Relaxed surfaces of SrZrO3 (Cmcm)

Miller indices refer to the conventional cell with roughly a = 8.2 Å, b = 8.3 Å, c = 8.3 Å. A slab's termination, or an adsorbate's site, needn't be the most stable one. Unless it was free, the lattice is the bulk crystal's, which may come from another functional.

A (001) slab (24 O, 8 Sr and 8 Zr atoms), relaxed in r2SCAN with the first 15 atoms held:
40
Lattice="5.8134 0 0 -0.0642 5.8131 0 0 0 30.1859" pbc="T T F"
O 1.63 4.138 13.515
Zr 2.907 0 13.88
O 1.2 1.214 13.88
Zr -0.032 2.907 13.88
O 4.549 4.599 13.88
O 4.12 1.675 14.245
Sr 5.776 0.037 15.94
Sr 2.806 2.974 15.94
O 0.262 3.149 15.94
O 2.603 5.516 15.94
O 4.12 1.675 17.635
Zr 2.907 0 18.001
O 1.2 1.214 18.001
Zr -0.032 2.907 18.001
O 4.549 4.599 18.001
O 0.246 3.157 7.709
O 2.595 5.532 7.709
Sr 2.706 3.073 7.862
Sr 0.058 5.693 7.885
O 4.053 1.741 9.418
Zr 2.932 0.011 9.719
Zr 5.77 2.881 9.719
O 1.153 1.156 9.765
O 4.606 4.647 9.765
O 1.69 4.078 10.037
O 3.126 0.286 11.82
O 5.498 2.684 11.82
Sr 2.948 2.833 11.837
Sr -0.017 5.766 11.854
O 1.617 4.15 18.418
O 3.195 0.308 20.065
O 5.476 2.615 20.065
Sr -0.019 5.768 20.135
Sr 2.877 2.904 20.226
O 1.412 4.353 21.847
O 1.434 1.445 21.888
O 4.32 4.364 21.888
Zr 2.961 0.039 22.016
Zr 5.743 2.852 22.016
O 4.33 1.467 22.526

A (101) slab (48 O, 16 Sr and 16 Zr atoms), relaxed in r2SCAN with the first 32 atoms held:
80
Lattice="8.2667 0 0 0 11.6082 0 0 0 26.4934" pbc="T T F"
O 4.133 4.602 11.557
O 0 10.406 11.557
Sr 4.038 1.462 11.796
Sr 8.215 1.462 11.796
Zr 2.067 4.364 11.796
Zr 6.2 4.364 11.796
Sr 0.096 7.267 11.796
Sr 4.185 7.267 11.796
Zr 2.067 10.169 11.796
Zr 6.2 10.169 11.796
O 0 4.127 12.035
O 4.133 9.931 12.035
O 2.106 0.29 12.977
O 5.885 2.666 12.989
O 2.028 6.094 12.977
O 6.516 8.47 12.989
O 2.382 3.184 13.504
O 6.161 5.56 13.516
O 1.751 8.988 13.504
O 6.239 11.364 13.516
O 0 1.723 14.459
O 4.133 7.527 14.459
Zr 2.067 1.485 14.698
Zr 6.2 1.485 14.698
Sr 0.052 4.387 14.698
Sr 4.229 4.387 14.698
Zr 2.067 7.289 14.698
Zr 6.2 7.289 14.698
Sr 4.081 10.191 14.698
Sr 8.171 10.191 14.698
O 4.133 1.248 14.937
O 0 7.052 14.937
O 2.006 3.298 7.946
O 6.193 5.436 7.948
O 2.128 9.102 7.946
O 6.207 11.24 7.948
O 4.159 1.62 8.833
Sr 8.235 4.351 8.817
O 8.241 7.425 8.833
Sr 4.165 10.155 8.817
Sr 4.122 4.367 8.877
Sr 0.011 10.171 8.877
O 0.023 1.332 9.006
Zr 6.181 1.257 8.987
Zr 2.075 1.666 8.969
O 4.111 7.136 9.006
Zr 6.219 7.061 8.987
Zr 2.058 7.47 8.969
O 6.288 3.236 10.018
O 1.825 5.505 10.031
O 6.112 9.04 10.018
O 2.309 11.309 10.031
O 6 0.367 10.741
O 2.059 2.557 10.734
O 6.4 6.171 10.741
O 2.075 8.361 10.734
O 6.208 3.293 15.76
O 2.267 5.483 15.753
O 6.192 9.097 15.76
O 1.866 11.287 15.753
O 6.442 0.345 16.463
O 1.979 2.614 16.475
O 5.958 6.149 16.463
O 2.154 8.418 16.475
Zr 6.191 4.184 17.524
O 8.244 4.518 17.487
Zr 2.086 4.592 17.506
Zr 6.209 9.988 17.524
O 4.156 10.322 17.487
Zr 2.047 10.397 17.506
Sr 4.144 1.483 17.616
Sr 8.256 7.287 17.616
Sr 0.032 1.499 17.677
O 4.108 4.229 17.66
Sr 4.101 7.303 17.677
O 0.025 10.033 17.66
O 2.073 0.414 18.546
O 6.261 2.551 18.547
O 2.06 6.218 18.546
O 6.139 8.356 18.547

A (100) slab (36 O, 12 Sr and 12 Zr atoms), relaxed in r2SCAN with the first 20 atoms held:
60
Lattice="8.2404 0 0 0 8.2667 0 0 0 25.9993" pbc="T T F"
O 2.06 2.028 11.788
O 0 4.133 11.83
O 4.12 4.133 11.83
O 6.18 6.239 11.788
Zr 0 2.067 12.167
Zr 4.12 2.067 12.167
Zr 0 6.2 12.167
Zr 4.12 6.2 12.167
O 0 0 12.504
O 4.12 0 12.504
O 6.18 2.106 12.547
O 2.06 6.161 12.547
Sr 2.06 0.052 14.211
O 0.365 2.382 14.211
O 3.755 2.382 14.211
Sr 6.18 4.038 14.211
Sr 2.06 4.229 14.211
O 4.485 5.885 14.211
O 7.875 5.885 14.211
Sr 6.18 8.215 14.211
O 6.18 2.162 7.743
O 2.06 6.105 7.743
O 0 0 8.015
O 4.12 0 8.015
Zr 4.183 2.058 8.164
Zr 8.177 2.058 8.164
Zr 0.063 6.209 8.164
Zr 4.057 6.209 8.164
O 2.06 2.098 8.341
O 6.18 6.169 8.341
O 0 4.133 8.438
O 4.12 4.133 8.438
Sr 2.06 0.116 9.924
Sr 6.18 8.151 9.924
Sr 2.06 4.14 10.028
Sr 6.18 4.126 10.028
O 4.493 1.8 10.103
O 7.867 1.8 10.103
O 0.373 6.467 10.103
O 3.747 6.467 10.103
O 6.18 2.14 15.928
O 2.06 6.127 15.928
O 0 0 15.957
O 4.12 0 15.957
Zr 0.025 2.057 16.299
Zr 4.095 2.057 16.299
Zr 4.146 6.21 16.299
Zr 8.215 6.21 16.299
O 0 4.133 16.578
O 4.12 4.133 16.578
O 2.06 2.035 16.693
O 6.18 6.232 16.693
Sr 6.18 3.793 18.066
Sr 2.06 4.474 18.066
Sr 6.18 0.038 18.171
Sr 2.06 8.229 18.171
O 4.545 1.832 18.285
O 7.816 1.832 18.285
O 0.425 6.435 18.285
O 3.695 6.435 18.285

A (110) slab (24 O, 8 Sr and 8 Zr atoms), relaxed in r2SCAN with the first 16 atoms held:
40
Lattice="5.8134 0 0 0 8.2404 0 0 0 26.5647" pbc="T T F"
O 5.487 6.18 11.578
Zr 5.781 0 11.82
Zr 5.781 4.12 11.82
Sr 2.943 6.18 11.753
Sr 2.806 2.06 11.888
O 0.262 2.06 12.063
O 1.63 4.485 13.052
O 1.63 7.875 13.052
O 4.549 0 13.513
O 4.549 4.12 13.513
O 2.603 2.06 14.43
Zr 2.842 0 14.727
Zr 2.842 4.12 14.727
Sr 5.786 6.18 14.69
Sr 5.712 2.06 14.763
O 3.082 6.18 15.024
O 4.744 4.138 8.007
O 4.744 8.222 8.007
O 2.573 2.06 8.582
Sr 0.074 2.06 8.83
Zr 3.075 0.049 8.95
Zr 3.075 4.072 8.95
Sr 0.077 6.18 8.915
O 2.732 6.18 8.951
O 1.14 0.041 10.104
O 1.14 4.08 10.104
O 3.988 0.26 10.698
O 3.988 3.86 10.698
O 1.012 4.125 15.826
O 1.012 8.236 15.826
O 3.995 0.242 16.449
O 3.995 3.878 16.449
Zr 0.117 0.008 17.594
Zr 0.117 4.112 17.594
Sr 2.944 6.18 17.594
O 5.445 6.18 17.686
Sr 2.957 2.06 17.882
O 5.595 2.06 17.926
O 1.79 4.183 18.541
O 1.79 8.178 18.541

A (010) slab (36 O, 12 Sr and 12 Zr atoms), relaxed in r2SCAN with the first 20 atoms held:
60
Lattice="8.1759 0 0 0 8.2404 0 0 0 26.1447" pbc="T T F"
O 4.088 4.485 11.833
O 4.088 7.875 11.833
Zr 2.044 0 12.149
Zr 6.132 0 12.149
O 2.423 2.06 12.11
O 5.752 2.06 12.11
Zr 2.044 4.12 12.149
Zr 6.132 4.12 12.149
O 1.665 6.18 12.188
O 6.511 6.18 12.188
O 0 0.365 12.464
O 0 3.755 12.464
Sr 0 6.18 14.12
O 2.381 0 14.216
O 5.795 0 14.216
O 2.381 4.12 14.216
O 5.795 4.12 14.216
Sr 4.088 6.18 14.164
Sr 0 2.06 14.311
Sr 4.088 2.06 14.268
O 0 4.157 7.604
O 0 8.204 7.604
Zr 1.968 0.006 8.126
Zr 6.208 0.006 8.126
Zr 1.968 4.114 8.126
Zr 6.208 4.114 8.126
O 4.088 0.036 8.248
O 4.088 4.085 8.248
O 2.016 2.06 8.289
O 6.16 2.06 8.289
O 2.076 6.18 8.271
O 6.099 6.18 8.271
Sr 4.088 2.06 9.948
Sr 4.088 6.18 9.86
Sr 0 6.18 10.033
O 1.639 0 10.086
O 6.537 0 10.086
Sr 0 2.06 10.134
O 1.639 4.12 10.086
O 6.537 4.12 10.086
O 0 4.556 16.065
O 0 7.805 16.065
Zr 2.047 0 16.327
Zr 6.129 0 16.327
O 1.604 2.06 16.264
O 6.572 2.06 16.264
Zr 2.047 4.12 16.327
Zr 6.129 4.12 16.327
O 2.488 6.18 16.321
O 5.687 6.18 16.321
O 4.088 0.444 16.539
O 4.088 3.676 16.539
Sr 0 6.18 18.115
Sr 4.088 6.18 18.14
Sr 0 2.06 18.219
Sr 4.088 2.06 18.27
O 1.86 4.127 18.358
O 6.316 4.127 18.358
O 1.86 8.234 18.358
O 6.316 8.234 18.358
